Relaxed crystal structures

AgInMo2O8 (C2), relaxed in HSE06:
{"group": "C2", "cell": {"a": 6.987, "b": 39.16, "c": 4.951, "beta": 134.07}, "sites": [["Ag", "2a", 0, 0, 0], ["Ag", "2a", 0, 0.1639, 0], ["Ag", "2b", 0, 0.2199, 0.5], ["In", "2a", 0, 0.8235, 0], ["In", "2b", 0, 0.0678, 0.5], ["In", "2b", 0, 0.425, 0.5], ["Mo", "2a", 0, 0.3488, 0], ["Mo", "2a", 0, 0.4942, 0], ["Mo", "2a", 0, 0.641, 0], ["Mo", "2b", 0, 0.5858, 0.5], ["Mo", "2b", 0, 0.7581, 0.5], ["Mo", "2b", 0, 0.9029, 0.5], ["O", "4c", 0.1346, 0.4683, 0.3914], ["O", "4c", 0.1497, 0.9296, 0.8854], ["O", "4c", 0.1494, 0.3234, 0.3863], ["O", "4c", 0.1493, 0.7848, 0.8975], ["O", "4c", 0.1902, 0.3924, 0.4016], ["O", "4c", 0.1892, 0.8609, 0.8985], ["O", "4c", 0.1873, 0.6249, 0.4829], ["O", "4c", 0.2229, 0.5955, 0.0181], ["O", "4c", 0.2293, 0.6688, 0.0872], ["O", "4c", 0.2314, 0.557, 0.5718], ["O", "4c", 0.2405, 0.0189, 0.8732], ["O", "4c", 0.2393, 0.7325, 0.5897]]}

AgInMo2O8 (C2/c), relaxed in HSE06:
{"group": "C2/c", "cell": {"a": 10.212, "b": 5.417, "c": 14.514, "beta": 92.57}, "sites": [["Ag", "4e", 0, 0.0581, 0.25], ["In", "4a", 0, 0, 0], ["Mo", "8f", 0.3326, 0.0317, 0.1183], ["O", "8f", 0.1668, 0.0941, 0.0853], ["O", "8f", 0.3988, 0.8271, 0.0398], ["O", "8f", 0.4258, 0.3133, 0.1188], ["O", "8f", 0.3432, 0.8978, 0.2249]]}

AgInMo2O8 (C2), relaxed in HSE06:
{"group": "C2", "cell": {"a": 7.166, "b": 35.33, "c": 5.067, "beta": 135.39}, "sites": [["Ag", "2a", 0, 0, 0], ["Ag", "2a", 0, 0.1711, 0], ["In", "2b", 0, 0.2367, 0.5], ["Ag", "2a", 0, 0.8296, 0], ["In", "2b", 0, 0.0701, 0.5], ["In", "2b", 0, 0.4151, 0.5], ["Mo", "2a", 0, 0.3387, 0], ["Mo", "2a", 0, 0.4899, 0], ["Mo", "2a", 0, 0.6544, 0], ["Mo", "2b", 0, 0.5927, 0.5], ["Mo", "2b", 0, 0.7585, 0.5], ["Mo", "2b", 0, 0.9141, 0.5], ["O", "4c", 0.163, 0.4661, 0.4312], ["O", "4c", 0.2069, 0.941, 0.9171], ["O", "4c", 0.242, 0.3089, 0.3821], ["O", "4c", 0.2127, 0.7696, 1.0025], ["O", "4c", 0.3048, 0.3896, 0.5362], ["O", "4c", 0.3356, 0.865, 1.0874], ["O", "4c", 0.1749, 0.6378, 0.4725], ["O", "4c", 0.2249, 0.6044, 0.0244], ["O", "4c", 0.2434, 0.6858, 0.1272], ["O", "4c", 0.2342, 0.563, 0.5823], ["O", "4c", 0.256, 0.0206, 0.8804], ["O", "4c", 0.2327, 0.7298, 0.5713]]}

Na2MoO4 (Fddd), relaxed in HSE06:
{"group": "Fddd", "origin": 2, "cell": {"a": 6.444, "b": 12.705, "c": 10.508}, "sites": [["Na", "16g", 0.125, 0.125, 0.4443], ["Mo", "8a", 0.125, 0.125, 0.125], ["O", "32h", 0.9696, 0.0481, 0.226]]}
